Relaxed structures from a DFT study of S substituting for Co at the Σ9 (221)[1-10] symmetric tilt grain boundary in fluorite CoSi2

They can include metastable forms and reference structures, such as a clean host or a free molecule. Learned potentials proposed many of the starting structures, and made any amorphous part.

A slab (Co83SSi168), relaxed in r2SCAN with the first 42 atoms held:
252
Lattice="11.276 0 0 0 11.276 0 0 0 37.57" pbc="T T F"
Si 0.838 6.887 16.794
Si 4.597 6.887 16.794
Si 8.356 6.887 16.794
Si 2.748 1.218 16.913
Si 6.507 1.218 16.913
Si 10.266 1.218 16.913
Co 0.875 2.453 17.428
Co 4.633 2.453 17.428
Co 8.392 2.453 17.428
Si 2.754 3.601 17.701
Si 6.513 3.601 17.701
Si 10.271 3.601 17.701
Si 0.875 9.292 17.97
Si 4.634 9.292 17.97
Si 8.392 9.292 17.97
Co 2.731 10.625 18.199
Co 6.49 10.625 18.199
Co 10.249 10.625 18.199
Si 0.838 0.519 18.541
Si 4.596 0.519 18.541
Si 8.355 0.519 18.541
Si 1.045 6.157 19.025
Si 4.804 6.157 19.025
Si 8.562 6.157 19.025
Co 2.91 4.987 19.367
Co 6.669 4.987 19.367
Co 10.427 4.987 19.367
Si 1.008 3.654 19.596
Si 4.766 3.654 19.596
Si 8.525 3.654 19.596
Si 2.888 9.239 19.865
Si 6.646 9.239 19.865
Si 10.405 9.239 19.865
Co 1.008 8.091 20.138
Co 4.767 8.091 20.138
Co 8.525 8.091 20.138
Si 2.893 6.856 20.653
Si 6.652 6.856 20.653
Si 10.41 6.856 20.653
Si 1.044 1.249 20.772
Si 4.803 1.249 20.772
Si 8.562 1.249 20.772
Si 2.748 5.024 6.491
Si 6.506 5.024 6.491
Si 10.265 5.023 6.491
Co 0.867 6.327 6.803
Co 4.626 6.327 6.803
Co 8.385 6.327 6.803
Si 2.747 7.514 7.316
Si 6.506 7.515 7.316
Si 10.265 7.515 7.316
Si 0.867 1.931 7.374
Si 4.626 1.931 7.374
Si 8.385 1.931 7.374
Co 2.746 3.149 7.702
Co 6.505 3.149 7.702
Co 10.263 3.149 7.702
Si 0.867 4.425 8.098
Si 4.625 4.425 8.098
Si 8.384 4.425 8.098
Si 2.746 10.044 8.156
Si 6.505 10.044 8.156
Si 10.263 10.044 8.155
Co 0.866 11.247 8.526
Co 4.625 11.247 8.527
Co 8.383 11.247 8.527
Si 2.746 1.25 8.993
Si 6.504 1.25 8.993
Si 10.263 1.249 8.993
Si 0.869 6.908 9.007
Si 4.627 6.908 9.007
Si 8.386 6.908 9.007
Co 2.748 8.147 9.487
Co 6.506 8.147 9.487
Co 10.265 8.147 9.487
Si 2.745 3.777 9.894
Si 6.504 3.777 9.894
Si 10.263 3.777 9.894
Si 0.867 9.398 9.897
Si 4.625 9.398 9.897
Si 8.384 9.398 9.897
Co 0.865 5.031 10.329
Co 4.624 5.031 10.329
Co 8.383 5.031 10.329
Si 0.864 0.619 10.74
Si 4.622 0.619 10.74
Si 8.381 0.619 10.74
Si 2.744 6.264 10.802
Si 6.502 6.264 10.802
Si 10.261 6.263 10.802
Co 2.742 1.879 11.198
Co 6.5 1.879 11.198
Co 10.259 1.879 11.198
Si 0.861 3.136 11.651
Si 4.62 3.136 11.651
Si 8.379 3.136 11.651
Si 2.741 8.769 11.697
Si 6.499 8.77 11.697
Si 10.258 8.77 11.697
Co 0.862 10.028 12.105
Co 4.62 10.028 12.105
Co 8.379 10.028 12.105
Si 2.741 0.001 12.517
Si 6.499 0.001 12.517
Si 10.258 0.001 12.517
Si 0.86 5.641 12.553
Si 4.619 5.641 12.553
Si 8.377 5.641 12.553
Co 2.738 6.886 13.025
Co 6.497 6.886 13.025
Co 10.256 6.886 13.025
Si 2.738 2.519 13.41
Si 6.497 2.519 13.41
Si 10.255 2.519 13.41
Si 0.857 8.155 13.439
Si 4.616 8.155 13.439
Si 8.375 8.155 13.439
Co 0.857 3.771 13.885
Co 4.615 3.771 13.885
Co 8.374 3.771 13.885
Si 0.859 10.637 14.316
Si 4.618 10.637 14.316
Si 8.376 10.637 14.316
Si 2.734 5.017 14.364
Si 6.493 5.017 14.364
Si 10.251 5.016 14.364
Co 2.738 0.627 14.717
Co 6.497 0.627 14.717
Co 10.255 0.627 14.717
Si 0.858 1.861 15.167
Si 4.617 1.861 15.167
Si 8.375 1.861 15.167
Si 2.726 7.503 15.214
Si 6.485 7.503 15.214
Si 10.244 7.503 15.214
Co 0.851 8.763 15.686
Co 4.61 8.763 15.686
Co 8.369 8.763 15.686
Si 2.732 10.016 16.049
Si 6.491 10.015 16.049
Si 10.25 10.016 16.049
Si 0.854 4.339 16.059
Si 4.613 4.339 16.059
Si 8.372 4.339 16.059
Co 2.722 5.628 16.665
Co 6.481 5.628 16.665
Co 10.239 5.628 16.664
Co 2.921 11.268 20.897
Co 6.68 11.269 20.892
Co 10.438 11.268 20.898
Si 2.91 4.374 21.518
Si 6.668 4.375 21.517
Si 10.426 4.375 21.518
Si 1.032 9.979 21.503
Si 4.79 9.979 21.5
Si 8.549 9.979 21.5
Co 1.033 3.124 21.879
Co 4.791 3.123 21.88
Co 8.551 3.123 21.88
Si 6.676 1.865 22.348
Si 2.917 1.864 22.359
Si 10.437 1.864 22.36
Si 1.026 7.493 22.399
Si 4.787 7.491 22.398
Si 8.543 7.491 22.399
Co 2.906 6.258 22.849
Co 6.666 6.255 22.852
Co 10.425 6.258 22.85
Si 2.914 10.659 23.203
Si 6.673 10.656 23.193
Si 10.431 10.659 23.204
Si 1.029 4.991 23.266
Si 4.787 4.991 23.263
Si 8.548 4.99 23.265
Co 1.036 9.409 23.674
Co 4.796 9.408 23.668
Co 8.551 9.409 23.669
Si 1.038 2.514 24.125
Si 4.793 2.514 24.126
Si 8.558 2.514 24.127
Si 2.916 8.156 24.142
Si 6.673 8.153 24.146
Si 10.431 8.157 24.142
Co 6.676 1.249 24.533
Co 2.914 1.252 24.553
Co 10.438 1.253 24.555
Si 4.795 0.001 24.999
Si 8.557 0.002 24.999
Si 2.91 5.623 25.05
Si 1.038 11.271 25.009
Si 6.675 5.622 25.054
Si 10.439 5.624 25.051
Co 1.037 4.359 25.482
Co 4.785 4.369 25.479
Co 8.568 4.368 25.481
Si 2.918 3.106 25.932
Si 6.676 3.128 25.86
Si 10.435 3.106 25.933
Si 1.039 8.77 25.902
Si 4.799 8.771 25.898
Si 8.556 8.772 25.898
Co 2.924 7.517 26.347
Co 10.431 7.517 26.347
Co 6.679 7.516 26.359
Si 2.925 0.634 26.767
Si 6.68 0.629 26.757
Si 10.434 0.635 26.769
Si 1.04 6.264 26.796
Si 4.802 6.257 26.816
Si 8.556 6.257 26.818
Co 1.043 10.652 27.22
Co 4.803 10.663 27.215
Co 8.559 10.664 27.215
Si 1.043 3.769 27.683
Si 4.777 3.758 27.691
Si 8.584 3.759 27.694
Si 2.923 9.4 27.662
Si 6.683 9.409 27.653
Si 10.44 9.4 27.661
Co 6.682 2.53 28.061
Co 2.89 2.481 28.216
Co 10.472 2.483 28.219
Si 1.044 1.202 28.509
Si 4.838 1.273 28.516
Si 8.527 1.273 28.515
Si 2.929 6.921 28.558
Si 6.681 6.912 28.571
Si 10.434 6.92 28.558
Co 1.044 5.64 28.994
Co 4.798 5.64 29.03
Co 8.565 5.64 29.035
Si 6.682 4.425 29.399
Si 2.92 4.46 29.369
Si 10.445 4.46 29.369
Si 4.812 10.069 29.426
Si 8.554 10.068 29.427
Si 1.044 10.128 29.48
Co 2.888 8.812 29.886
Co 6.683 8.818 29.858
Co 10.477 8.81 29.885
Si 1.046 7.531 30.171
Si 4.797 7.595 30.197
Si 8.571 7.595 30.199
Si 6.685 1.901 30.288
Si 2.737 1.821 30.377
Si 10.64 1.813 30.378
Co 4.744 0.743 30.708
Co 8.625 0.743 30.705
Si 6.685 10.761 31.009
Si 3.061 10.62 31.08
Si 10.311 10.621 31.077
S 1.049 2.371 31.687

A slab (Co83SSi168), relaxed in r2SCAN with the first 42 atoms held:
252
Lattice="11.276 0 0 0 11.276 0 0 0 37.57" pbc="T T F"
Si 0.838 6.887 16.794
Si 4.597 6.887 16.794
Si 8.356 6.887 16.794
Si 2.748 1.218 16.913
Si 6.507 1.218 16.913
Si 10.266 1.218 16.913
Co 0.875 2.453 17.428
Co 4.633 2.453 17.428
Co 8.392 2.453 17.428
Si 2.754 3.601 17.701
Si 6.513 3.601 17.701
Si 10.271 3.601 17.701
Si 0.875 9.292 17.97
Si 4.634 9.292 17.97
Si 8.392 9.292 17.97
Co 2.731 10.625 18.199
Co 6.49 10.625 18.199
Co 10.249 10.625 18.199
Si 0.838 0.519 18.541
Si 4.596 0.519 18.541
Si 8.355 0.519 18.541
Si 1.045 6.157 19.025
Si 4.804 6.157 19.025
Si 8.562 6.157 19.025
Co 2.91 4.987 19.367
Co 6.669 4.987 19.367
Co 10.427 4.987 19.367
Si 1.008 3.654 19.596
Si 4.766 3.654 19.596
Si 8.525 3.654 19.596
Si 2.888 9.239 19.865
Si 6.646 9.239 19.865
Si 10.405 9.239 19.865
Co 1.008 8.091 20.138
Co 4.767 8.091 20.138
Co 8.525 8.091 20.138
Si 2.893 6.856 20.653
Si 6.652 6.856 20.653
Si 10.41 6.856 20.653
Si 1.044 1.249 20.772
Si 4.803 1.249 20.772
Si 8.562 1.249 20.772
Si 2.747 5.023 6.491
Si 6.506 5.023 6.491
Si 10.265 5.023 6.491
Co 0.867 6.326 6.803
Co 4.626 6.327 6.803
Co 8.385 6.327 6.803
Si 2.747 7.513 7.316
Si 6.506 7.514 7.316
Si 10.264 7.514 7.316
Si 0.867 1.931 7.374
Si 4.626 1.931 7.374
Si 8.384 1.93 7.374
Co 2.746 3.148 7.702
Co 6.505 3.148 7.702
Co 10.263 3.148 7.702
Si 0.867 4.424 8.098
Si 4.625 4.424 8.098
Si 8.384 4.424 8.098
Si 2.746 10.044 8.156
Si 6.504 10.044 8.155
Si 10.263 10.044 8.156
Co 0.866 11.247 8.526
Co 4.625 11.247 8.527
Co 8.383 11.247 8.527
Si 2.745 1.249 8.993
Si 6.504 1.249 8.993
Si 10.263 1.249 8.993
Si 0.868 6.907 9.007
Si 4.627 6.907 9.007
Si 8.386 6.907 9.007
Co 2.747 8.146 9.487
Co 6.506 8.146 9.487
Co 10.265 8.146 9.487
Si 2.745 3.776 9.894
Si 6.504 3.776 9.894
Si 10.263 3.776 9.894
Si 0.867 9.397 9.897
Si 4.625 9.397 9.897
Si 8.384 9.397 9.897
Co 0.865 5.03 10.329
Co 4.624 5.03 10.329
Co 8.383 5.03 10.329
Si 0.863 0.619 10.74
Si 4.622 0.619 10.74
Si 8.381 0.619 10.74
Si 2.743 6.263 10.802
Si 6.502 6.263 10.802
Si 10.261 6.263 10.802
Co 2.742 1.879 11.198
Co 6.5 1.879 11.198
Co 10.259 1.879 11.198
Si 0.861 3.136 11.652
Si 4.62 3.136 11.652
Si 8.378 3.136 11.652
Si 2.74 8.769 11.697
Si 6.499 8.769 11.697
Si 10.258 8.769 11.697
Co 0.861 10.027 12.105
Co 4.62 10.027 12.105
Co 8.379 10.027 12.105
Si 2.74 0 12.517
Si 6.499 0 12.517
Si 10.258 0 12.517
Si 0.86 5.641 12.553
Si 4.619 5.64 12.553
Si 8.377 5.64 12.553
Co 2.738 6.886 13.025
Co 6.497 6.886 13.025
Co 10.255 6.886 13.025
Si 2.738 2.519 13.41
Si 6.497 2.519 13.41
Si 10.255 2.519 13.41
Si 0.857 8.154 13.439
Si 4.616 8.154 13.439
Si 8.374 8.154 13.439
Co 0.857 3.771 13.886
Co 4.615 3.771 13.886
Co 8.374 3.771 13.886
Si 0.859 10.637 14.316
Si 4.617 10.637 14.316
Si 8.376 10.637 14.316
Si 2.734 5.016 14.365
Si 6.493 5.017 14.365
Si 10.251 5.016 14.365
Co 2.738 0.627 14.717
Co 6.497 0.627 14.717
Co 10.255 0.627 14.717
Si 0.858 1.861 15.167
Si 4.617 1.86 15.167
Si 8.375 1.86 15.167
Si 2.726 7.503 15.214
Si 6.485 7.503 15.214
Si 10.244 7.503 15.214
Co 0.851 8.762 15.685
Co 4.61 8.762 15.685
Co 8.369 8.762 15.686
Si 2.732 10.016 16.049
Si 6.491 10.015 16.049
Si 10.25 10.016 16.049
Si 0.854 4.339 16.06
Si 4.613 4.339 16.06
Si 8.372 4.339 16.06
Co 2.722 5.629 16.667
Co 6.481 5.629 16.668
Co 10.239 5.629 16.668
Co 2.92 11.268 20.89
Co 6.68 11.266 20.894
Co 10.439 11.267 20.892
Si 2.909 4.38 21.52
Si 6.668 4.378 21.518
Si 10.427 4.38 21.52
Si 1.032 9.975 21.514
Si 4.787 9.978 21.503
Si 8.551 9.977 21.503
Co 1.033 3.13 21.881
Co 4.791 3.126 21.879
Co 8.551 3.126 21.879
Si 2.916 1.865 22.348
Si 6.677 1.866 22.344
Si 10.438 1.864 22.349
Si 1.027 7.505 22.405
Si 4.784 7.495 22.397
Si 8.546 7.495 22.397
Co 6.667 6.261 22.848
Co 2.906 6.266 22.851
Co 10.427 6.266 22.852
Si 6.673 10.649 23.194
Si 2.914 10.655 23.199
Si 10.433 10.655 23.199
Si 1.031 5.001 23.266
Si 4.786 4.999 23.254
Si 8.55 4.999 23.255
Co 1.036 9.414 23.701
Co 4.792 9.404 23.674
Co 8.557 9.404 23.674
Si 1.038 2.518 24.129
Si 4.791 2.516 24.127
Si 8.563 2.516 24.127
Si 6.674 8.154 24.15
Si 2.913 8.149 24.173
Si 10.434 8.15 24.173
Co 2.913 1.246 24.531
Co 6.677 1.246 24.525
Co 10.441 1.246 24.532
Si 4.796 -0.001 25.001
Si 8.558 -0.001 25
Si 6.677 5.632 25.049
Si 2.913 5.646 25.058
Si 10.441 5.646 25.058
Si 1.04 11.27 25.053
Co 1.04 4.384 25.478
Co 4.792 4.388 25.466
Co 8.564 4.388 25.466
Si 6.679 3.131 25.847
Si 2.921 3.122 25.892
Si 10.438 3.122 25.892
Si 1.042 8.796 25.936
Si 4.798 8.763 25.899
Si 8.561 8.763 25.899
Co 2.915 7.523 26.391
Co 6.681 7.512 26.359
Co 10.445 7.523 26.391
Si 2.929 0.624 26.736
Si 6.681 0.618 26.747
Si 10.432 0.623 26.737
Si 1.042 6.256 26.839
Si 4.797 6.258 26.829
Si 8.564 6.258 26.83
Co 4.794 10.655 27.218
Co 8.571 10.655 27.218
Co 1.044 10.687 27.328
Si 6.684 9.404 27.649
Si 1.044 3.765 27.692
Si 4.783 3.763 27.682
Si 8.579 3.764 27.682
Si 2.935 9.394 27.703
Si 10.431 9.394 27.703
Co 6.683 2.515 28.035
Co 2.913 2.462 28.101
Co 10.452 2.463 28.101
Si 1.045 1.31 28.506
Si 4.826 1.256 28.53
Si 8.541 1.255 28.529
Si 2.924 6.912 28.612
Si 6.681 6.879 28.566
Si 10.44 6.912 28.612
Co 4.79 5.624 29.041
Co 8.574 5.624 29.043
Co 1.045 5.598 29.053
Si 6.683 4.397 29.4
Si 1.045 9.945 29.426
Si 4.829 10.065 29.412
Si 8.537 10.064 29.413
Si 2.926 4.383 29.471
Si 10.442 4.383 29.47
Co 6.684 8.785 29.837
Co 2.892 8.838 29.964
Co 10.475 8.838 29.964
Si 6.684 1.883 30.215
Si 1.047 7.5 30.214
Si 4.804 7.582 30.207
Si 8.565 7.582 30.208
Si 3.078 2.056 30.321
Si 10.287 2.056 30.321
Co 4.808 0.706 30.755
Co 8.559 0.706 30.753
Si 6.683 10.693 31.027
S 1.044 1.265 31.085
Si 3.27 10.527 31.273
Si 10.102 10.531 31.27

A slab (Co83SSi168), relaxed in r2SCAN with the first 42 atoms held:
252
Lattice="11.276 0 0 0 11.276 0 0 0 37.57" pbc="T T F"
Si 0.838 6.887 16.794
Si 4.597 6.887 16.794
Si 8.356 6.887 16.794
Si 2.748 1.218 16.913
Si 6.507 1.218 16.913
Si 10.266 1.218 16.913
Co 0.875 2.453 17.428
Co 4.633 2.453 17.428
Co 8.392 2.453 17.428
Si 2.754 3.601 17.701
Si 6.513 3.601 17.701
Si 10.271 3.601 17.701
Si 0.875 9.292 17.97
Si 4.634 9.292 17.97
Si 8.392 9.292 17.97
Co 2.731 10.625 18.199
Co 6.49 10.625 18.199
Co 10.249 10.625 18.199
Si 0.838 0.519 18.541
Si 4.596 0.519 18.541
Si 8.355 0.519 18.541
Si 1.045 6.157 19.025
Si 4.804 6.157 19.025
Si 8.562 6.157 19.025
Co 2.91 4.987 19.367
Co 6.669 4.987 19.367
Co 10.427 4.987 19.367
Si 1.008 3.654 19.596
Si 4.766 3.654 19.596
Si 8.525 3.654 19.596
Si 2.888 9.239 19.865
Si 6.646 9.239 19.865
Si 10.405 9.239 19.865
Co 1.008 8.091 20.138
Co 4.767 8.091 20.138
Co 8.525 8.091 20.138
Si 2.893 6.856 20.653
Si 6.652 6.856 20.653
Si 10.41 6.856 20.653
Si 1.044 1.249 20.772
Si 4.803 1.249 20.772
Si 8.562 1.249 20.772
Si 2.747 5.024 6.491
Si 6.506 5.024 6.491
Si 10.264 5.024 6.491
Co 0.867 6.328 6.803
Co 4.626 6.328 6.803
Co 8.384 6.328 6.803
Si 2.747 7.515 7.316
Si 6.506 7.515 7.316
Si 10.264 7.516 7.316
Si 0.867 1.932 7.374
Si 4.626 1.932 7.374
Si 8.384 1.932 7.374
Co 2.746 3.15 7.702
Co 6.504 3.15 7.702
Co 10.263 3.15 7.702
Si 0.866 4.426 8.098
Si 4.625 4.426 8.098
Si 8.384 4.426 8.098
Si 2.746 10.045 8.156
Si 6.504 10.045 8.156
Si 10.263 10.045 8.156
Co 0.866 11.248 8.527
Co 4.624 11.248 8.527
Co 8.383 11.248 8.527
Si 2.745 1.251 8.993
Si 6.504 1.251 8.993
Si 10.263 1.251 8.993
Si 0.868 6.909 9.007
Si 4.627 6.909 9.007
Si 8.386 6.908 9.007
Co 2.747 8.148 9.487
Co 6.506 8.148 9.488
Co 10.265 8.148 9.488
Si 2.745 3.778 9.894
Si 6.504 3.778 9.894
Si 10.262 3.778 9.894
Si 0.867 9.399 9.897
Si 4.625 9.398 9.897
Si 8.384 9.398 9.898
Co 0.865 5.032 10.329
Co 4.624 5.032 10.329
Co 8.382 5.032 10.329
Si 0.863 0.62 10.741
Si 4.622 0.62 10.741
Si 8.381 0.62 10.741
Si 2.743 6.264 10.803
Si 6.502 6.264 10.803
Si 10.261 6.264 10.803
Co 2.741 1.881 11.198
Co 6.5 1.88 11.198
Co 10.259 1.881 11.198
Si 0.861 3.138 11.652
Si 4.62 3.138 11.652
Si 8.378 3.138 11.652
Si 2.74 8.77 11.698
Si 6.499 8.77 11.698
Si 10.258 8.77 11.698
Co 0.861 10.029 12.104
Co 4.62 10.029 12.105
Co 8.379 10.029 12.105
Si 2.74 0.002 12.517
Si 6.499 0.002 12.517
Si 10.258 0.002 12.517
Si 0.86 5.641 12.553
Si 4.619 5.641 12.553
Si 8.377 5.641 12.553
Co 2.738 6.887 13.026
Co 6.497 6.887 13.026
Co 10.256 6.887 13.026
Si 2.738 2.52 13.41
Si 6.497 2.519 13.41
Si 10.255 2.519 13.41
Si 0.857 8.155 13.439
Si 4.616 8.155 13.439
Si 8.374 8.155 13.439
Co 0.856 3.772 13.886
Co 4.615 3.772 13.886
Co 8.374 3.772 13.886
Si 0.859 10.638 14.316
Si 4.617 10.638 14.316
Si 8.376 10.638 14.316
Si 2.734 5.017 14.365
Si 6.492 5.017 14.365
Si 10.251 5.017 14.365
Co 2.738 0.627 14.717
Co 6.497 0.627 14.717
Co 10.255 0.627 14.717
Si 0.858 1.861 15.167
Si 4.616 1.861 15.167
Si 8.375 1.861 15.167
Si 2.726 7.504 15.214
Si 6.485 7.503 15.215
Si 10.244 7.504 15.214
Co 0.851 8.763 15.685
Co 4.61 8.763 15.686
Co 8.369 8.763 15.686
Si 2.732 10.016 16.049
Si 6.491 10.016 16.049
Si 10.25 10.016 16.049
Si 0.854 4.34 16.06
Si 4.613 4.34 16.06
Si 8.371 4.34 16.06
Co 2.723 5.629 16.667
Co 6.481 5.629 16.669
Co 10.239 5.629 16.668
Co 2.923 11.27 20.898
Co 6.68 11.266 20.896
Co 10.437 11.27 20.899
Si 2.91 4.373 21.517
Si 6.669 4.374 21.517
Si 10.426 4.374 21.517
Si 1.031 9.982 21.501
Si 4.789 9.978 21.508
Si 8.549 9.978 21.508
Co 1.033 3.122 21.888
Co 4.792 3.12 21.883
Co 8.55 3.12 21.884
Si 2.918 1.861 22.365
Si 6.677 1.858 22.354
Si 10.436 1.86 22.366
Si 1.028 7.499 22.396
Si 4.787 7.497 22.399
Si 8.543 7.498 22.398
Co 2.909 6.264 22.839
Co 6.667 6.263 22.849
Co 10.424 6.265 22.839
Si 6.672 10.649 23.203
Si 2.913 10.66 23.206
Si 10.432 10.66 23.207
Si 1.03 4.998 23.254
Si 4.787 4.996 23.25
Si 8.549 4.996 23.251
Co 1.036 9.416 23.666
Co 4.791 9.406 23.682
Co 8.556 9.408 23.682
Si 1.037 2.516 24.135
Si 4.795 2.505 24.129
Si 8.555 2.505 24.13
Si 2.909 8.156 24.153
Si 6.673 8.154 24.16
Si 10.436 8.158 24.154
Co 6.675 1.239 24.546
Co 2.914 1.248 24.567
Co 10.436 1.248 24.569
Si 2.922 5.625 25.019
Si 6.675 5.628 25.045
Si 10.428 5.626 25.02
Si 1.038 11.269 25.024
Si 4.796 11.271 25.022
Si 8.554 11.272 25.024
Co 1.038 4.385 25.468
Co 4.796 4.374 25.461
Co 8.556 4.375 25.462
Si 2.923 3.118 25.901
Si 6.677 3.112 25.881
Si 10.43 3.118 25.904
Si 1.039 8.792 25.888
Si 4.79 8.765 25.914
Si 8.562 8.767 25.915
Co 2.904 7.499 26.353
Co 6.678 7.51 26.371
Co 10.45 7.502 26.353
Si 6.678 0.601 26.769
Si 2.914 0.657 26.805
Si 10.444 0.66 26.808
Si 1.038 6.244 26.822
Si 4.807 6.248 26.81
Si 8.55 6.249 26.81
Co 4.781 10.664 27.245
Co 8.578 10.667 27.247
Co 1.041 10.669 27.25
Si 1.042 3.789 27.627
Si 4.826 3.723 27.658
Si 8.532 3.723 27.657
Si 2.918 9.398 27.675
Si 6.681 9.41 27.669
Si 10.441 9.399 27.676
Co 6.681 2.476 28.096
Co 2.877 2.585 28.189
Co 10.482 2.587 28.195
Si 2.932 6.867 28.5
Si 10.43 6.869 28.5
Si 1.043 1.236 28.601
Si 4.78 1.262 28.573
Si 8.581 1.263 28.575
Si 6.68 6.822 28.564
Co 4.75 5.571 29.035
Co 8.611 5.572 29.034
Si 6.682 4.414 29.417
Si 2.818 4.484 29.407
Si 10.553 4.494 29.4
Si 1.043 10.024 29.47
Si 4.777 9.985 29.454
Si 8.585 9.986 29.456
Co 6.681 8.723 29.849
Co 2.876 8.656 29.866
Co 10.485 8.657 29.866
Si 1.042 7.42 30.218
Si 4.814 7.527 30.199
Si 8.55 7.526 30.199
Si 2.916 1.765 30.29
Si 6.681 1.788 30.253
Si 10.447 1.76 30.291
Co 1.044 0.608 30.797
Co 4.79 0.598 30.756
Co 8.57 0.6 30.759
S 1.043 5.101 30.794
Si 2.922 10.537 31.081
Si 10.442 10.538 31.082
Si 6.681 10.579 31.053
